Relaxed structures: P4/nmm LaCuOS(001) on P4/nmm BaZrN2(001)

5 cells of LaCuOS(001) on 5 of BaZrN2(001), with [1-20] along [120]; the film is strained by +5.0% and +5.0% in the plane and −6.3% along its normal. The learned potential PET-MAD placed the film on the substrate, for up to three pairs of terminations. DFT then relaxed up to 6 Å on each side of the interface, with the rest of the substrate held and the rest of the film rigid, and the same atoms of each slab alone.

The interface (30 Ba, 30 Cu, 30 La, 60 N, 30 O, 30 S and 30 Zr atoms), relaxed in r2SCAN+rVV10:
240
Lattice="4.1627 8.3253 0 -8.3253 4.1627 0 0 0 61.44" pbc="T T F"
Ba -4.155 2.078 6.722
Ba 0.007 2.078 6.722
Ba -4.155 6.241 6.722
Ba 0.008 6.241 6.722
Ba -4.155 10.404 6.722
N -6.248 4.157 7.07
N -2.086 4.157 7.07
N 2.077 4.157 7.07
N -2.085 8.32 7.07
N 2.077 8.32 7.07
Zr -6.243 4.161 9.046
Zr -2.081 4.161 9.046
Zr -6.243 8.323 9.046
Zr -2.081 8.323 9.046
Zr 2.082 8.323 9.046
N -2.082 2.079 9.783
N -4.16 4.159 9.78
N 0.002 4.159 9.78
N -6.244 6.242 9.783
N -2.082 6.242 9.783
N 2.081 6.242 9.783
N -4.16 8.322 9.78
N 0.002 8.322 9.78
N -2.082 10.404 9.783
N -4.16 12.485 9.78
Zr -4.163 2.081 10.504
Zr 0 2.081 10.504
Zr -4.163 6.244 10.504
Zr 0 6.244 10.504
Zr -4.163 10.406 10.504
N -4.163 2.081 12.493
N 0 2.081 12.493
N -4.163 6.244 12.493
N 0 6.244 12.493
N -4.163 10.407 12.493
Ba -6.244 4.163 12.676
Ba -2.081 4.163 12.676
Ba 2.081 4.163 12.676
Ba -2.081 8.325 12.676
Ba 2.081 8.325 12.676
Ba -4.163 2.081 15.221
Ba 0 2.081 15.221
Ba -4.163 6.244 15.221
Ba 0 6.244 15.221
Ba -4.163 10.407 15.221
N -6.244 4.163 15.404
N -2.081 4.163 15.404
N 2.081 4.163 15.404
N -2.081 8.325 15.404
N 2.081 8.325 15.404
Zr -6.244 4.163 17.395
Zr -2.081 4.163 17.395
Zr 2.081 4.163 17.395
Zr -2.081 8.325 17.395
Zr 2.081 8.325 17.395
N 0 0 18.129
N -2.081 2.081 18.129
N -4.163 4.163 18.129
N 0 4.163 18.129
N -6.244 6.244 18.129
N -2.081 6.244 18.129
N 2.081 6.244 18.129
N -4.163 8.325 18.129
N 0 8.325 18.129
N -2.081 10.407 18.129
Zr -4.163 2.081 18.863
Zr 0 2.081 18.863
Zr -4.163 6.244 18.863
Zr 0 6.244 18.863
Zr -4.163 10.407 18.863
N -4.163 2.081 20.855
N 0 2.081 20.855
N -4.163 6.244 20.855
N 0 6.244 20.855
N -4.163 10.407 20.855
Ba -6.244 4.163 21.037
Ba -2.081 4.163 21.037
Ba 2.081 4.163 21.037
Ba -2.081 8.325 21.037
Ba 2.081 8.325 21.037
Ba -4.163 2.081 23.582
Ba 0 2.081 23.582
Ba -4.163 6.244 23.582
Ba 0 6.244 23.582
Ba -4.163 10.407 23.582
N -6.244 4.163 23.765
N -2.081 4.163 23.765
N 2.081 4.163 23.765
N -2.081 8.325 23.765
N 2.081 8.325 23.765
Zr -2.084 4.172 25.744
Zr -6.233 4.163 25.755
Zr -6.237 8.336 25.755
Zr -2.093 8.322 25.765
Zr 2.08 8.305 25.752
N -2.068 2.075 26.383
N -4.158 12.476 26.435
N -4.157 4.178 26.484
N 0.001 4.176 26.454
N -2.095 6.246 26.503
N 2.087 6.237 26.548
N -6.239 6.256 26.454
N -4.171 8.338 26.533
N -0.01 8.295 26.467
N -2.087 10.404 26.481
Zr -0.009 2.071 27.147
Zr -0.018 6.237 27.244
Zr 0.022 10.393 27.169
Zr -4.169 6.242 27.255
Zr -4.143 10.432 27.257
N -0.102 2.151 29.102
N 0.038 10.363 29.12
N -4.221 6.198 29.247
N -0.039 6.208 29.246
N -4.172 10.442 29.262
Ba -6.155 8.4 29.381
Ba -2.154 4.152 29.489
Ba -1.809 8.458 29.64
Ba -6.072 3.982 29.738
Ba 2.002 8.252 29.713
Cu 0.014 2.009 30.853
Cu -3.952 6.443 31.113
Cu -3.87 10.09 31.104
Cu -0.238 6.243 31.165
Cu -6.391 6.925 32.094
S -2.221 5.373 32.315
S -4.759 8.295 32.359
S -2.036 10.607 32.403
S 0.968 7.468 32.618
S 0.197 1.63 32.889
La -1.967 7.867 34.11
La -2.806 1.971 34.169
La 0.486 4.613 34.209
La -4.462 11.174 34.188
La -5.28 5.302 34.29
O -1.173 3.311 35.344
O -4.042 3.643 35.322
O -0.309 9.119 35.346
O -6.963 4.09 35.42
O 2.185 5.774 35.375
O -0.736 6.212 35.401
O -3.632 6.588 35.355
O -6.537 7.039 35.382
O 2.596 8.724 35.368
O -3.237 9.5 35.377
La 0.106 1.645 36.53
La 0.938 7.455 36.54
La -4.883 8.268 36.546
La -2.385 4.946 36.553
La -1.573 10.724 36.556
S -2.81 2.026 38.122
S 0.52 4.524 38.122
S -5.307 5.356 38.122
S -1.977 7.854 38.122
S -4.475 11.184 38.122
Cu -1.147 3.278 39.358
Cu -4.057 3.697 39.355
Cu -6.974 4.11 39.358
Cu 2.183 5.775 39.358
Cu -0.727 6.195 39.355
Cu -3.644 6.608 39.358
Cu -6.555 7.027 39.355
Cu 2.603 8.692 39.355
Cu -0.314 9.105 39.358
Cu -3.225 9.525 39.355
S 0.105 1.612 40.59
S -2.392 4.942 40.59
S 0.938 7.44 40.59
S -4.89 8.272 40.59
S -1.56 10.77 40.59
La -2.812 2.029 42.157
La 0.518 4.527 42.157
La -5.309 5.359 42.157
La -1.979 7.857 42.157
La -4.477 11.187 42.157
O -1.149 3.278 43.323
O -4.06 3.694 43.324
O -6.976 4.11 43.323
O 2.181 5.775 43.323
O -0.73 6.191 43.324
O -3.646 6.608 43.323
O -6.557 7.024 43.324
O 2.6 8.689 43.324
O -0.316 9.106 43.323
O -3.227 9.521 43.324
La 0.104 1.615 44.49
La -2.394 4.946 44.49
La 0.937 7.443 44.49
La -4.891 8.276 44.49
La -1.561 10.773 44.49
S -2.81 2.026 46.056
S 0.52 4.524 46.056
S -5.307 5.356 46.056
S -1.977 7.854 46.056
S -4.475 11.184 46.056
Cu -1.147 3.278 47.291
Cu -4.057 3.697 47.288
Cu -6.974 4.11 47.291
Cu 2.183 5.775 47.291
Cu -0.727 6.195 47.288
Cu -3.644 6.608 47.291
Cu -6.555 7.027 47.288
Cu 2.603 8.692 47.288
Cu -0.314 9.105 47.291
Cu -3.225 9.525 47.288
S 0.105 1.612 48.523
S -2.392 4.942 48.523
S 0.938 7.44 48.523
S -4.89 8.272 48.523
S -1.56 10.77 48.523
La -2.811 2.029 50.061
La 0.519 4.527 50.061
La -5.308 5.359 50.061
La -1.978 7.857 50.061
La -4.476 11.187 50.061
O -1.147 3.277 51.244
O -4.059 3.693 51.221
O -6.974 4.11 51.244
O 2.184 5.775 51.244
O -0.729 6.191 51.221
O -3.644 6.607 51.244
O -6.557 7.024 51.221
O 2.601 8.688 51.221
O -0.314 9.105 51.244
O -3.227 9.521 51.221
La 0.107 1.617 52.383
La -2.391 4.947 52.383
La 0.939 7.445 52.383
La -4.889 8.277 52.383
La -1.558 10.775 52.383
S -2.833 2.01 54.123
S 0.497 4.508 54.123
S -5.331 5.34 54.123
S -2.001 7.838 54.123
S -4.498 11.168 54.123
Cu -1.167 3.258 54.794
Cu -6.994 4.091 54.794
Cu 2.164 5.756 54.794
Cu -3.664 6.588 54.794
Cu -0.334 9.086 54.794

The strained slab of P4/nmm LaCuOS(001) alone (30 Cu, 30 La, 30 O and 30 S atoms), relaxed in r2SCAN+rVV10:
120
Lattice="4.1627 8.3253 0 -8.3253 4.1627 0 0 0 38.4" pbc="T T F"
Cu -3.48 6.83 7.629
Cu -6.507 7.205 7.637
Cu -0.948 3.51 7.65
Cu -2.964 9.485 7.713
S -2.579 4.898 7.901
Cu -0.821 6.173 7.86
S -4.818 8.445 8.083
S 0.192 1.797 8.236
S 0.808 7.306 8.691
S -1.571 10.752 8.694
La -2.902 1.963 10.065
La -5.347 5.297 10.103
La -4.471 11.16 10.106
La 0.544 4.58 10.238
La -1.886 7.904 10.255
O -1.2 3.275 11.244
O -3.649 6.568 11.239
O 2.6 8.693 11.237
O -4.077 3.681 11.26
O -7.017 4.135 11.302
O -6.537 7.004 11.289
O 2.248 5.752 11.358
O -0.734 6.169 11.435
O -0.277 9.125 11.436
O -3.251 9.523 11.363
La 0.06 1.631 12.446
La -2.43 4.908 12.483
La 0.992 7.439 12.522
La -4.865 8.219 12.505
La -1.588 10.803 12.497
S -2.807 2.022 14.06
S 0.523 4.52 14.06
S -5.304 5.352 14.06
S -1.974 7.85 14.06
S -4.472 11.18 14.06
Cu -1.144 3.274 15.296
Cu -4.054 3.693 15.293
Cu -6.972 4.106 15.296
Cu 2.186 5.771 15.296
Cu -0.724 6.191 15.293
Cu -3.642 6.604 15.296
Cu -6.552 7.023 15.293
Cu 2.606 8.688 15.293
Cu -0.311 9.101 15.296
Cu -3.222 9.521 15.293
S 0.108 1.608 16.528
S -2.389 4.938 16.528
S 0.941 7.436 16.528
S -4.887 8.268 16.528
S -1.557 10.766 16.528
La -2.809 2.025 18.094
La 0.521 4.523 18.094
La -5.307 5.355 18.094
La -1.976 7.853 18.094
La -4.474 11.183 18.094
O -1.146 3.274 19.261
O -4.057 3.69 19.262
O -6.973 4.106 19.261
O 2.184 5.772 19.261
O -0.727 6.187 19.262
O -3.643 6.604 19.261
O -6.554 7.02 19.262
O 2.603 8.685 19.262
O -0.313 9.102 19.261
O -3.224 9.517 19.262
La 0.107 1.611 20.427
La -2.391 4.942 20.427
La 0.939 7.439 20.427
La -4.888 8.272 20.427
La -1.558 10.769 20.427
S -2.807 2.022 21.993
S 0.523 4.52 21.993
S -5.304 5.352 21.993
S -1.974 7.85 21.993
S -4.472 11.18 21.993
Cu -1.144 3.274 23.23
Cu -4.054 3.693 23.226
Cu -6.972 4.106 23.23
Cu 2.186 5.771 23.23
Cu -0.724 6.191 23.226
Cu -3.642 6.604 23.23
Cu -6.552 7.023 23.226
Cu 2.606 8.688 23.226
Cu -0.311 9.101 23.23
Cu -3.222 9.521 23.226
S 0.108 1.608 24.461
S -2.389 4.938 24.461
S 0.941 7.436 24.461
S -4.887 8.268 24.461
S -1.557 10.766 24.461
La -2.808 2.025 25.999
La 0.522 4.523 25.999
La -5.306 5.355 25.999
La -1.975 7.853 25.999
La -4.473 11.183 25.999
O -1.144 3.273 27.181
O -4.056 3.689 27.159
O -6.971 4.106 27.181
O 2.187 5.771 27.181
O -0.726 6.187 27.159
O -3.641 6.604 27.181
O -6.554 7.02 27.159
O 2.604 8.685 27.159
O -0.311 9.101 27.181
O -3.224 9.517 27.159
La 0.11 1.613 28.321
La -2.388 4.943 28.321
La 0.942 7.441 28.321
La -4.886 8.273 28.321
La -1.556 10.771 28.321
S -2.83 2.006 30.06
S 0.5 4.504 30.06
S -5.328 5.336 30.06
S -1.998 7.834 30.06
S -4.495 11.164 30.06
Cu -1.164 3.255 30.732
Cu -6.991 4.087 30.732
Cu 2.166 5.752 30.732
Cu -3.661 6.585 30.732
Cu -0.331 9.082 30.732
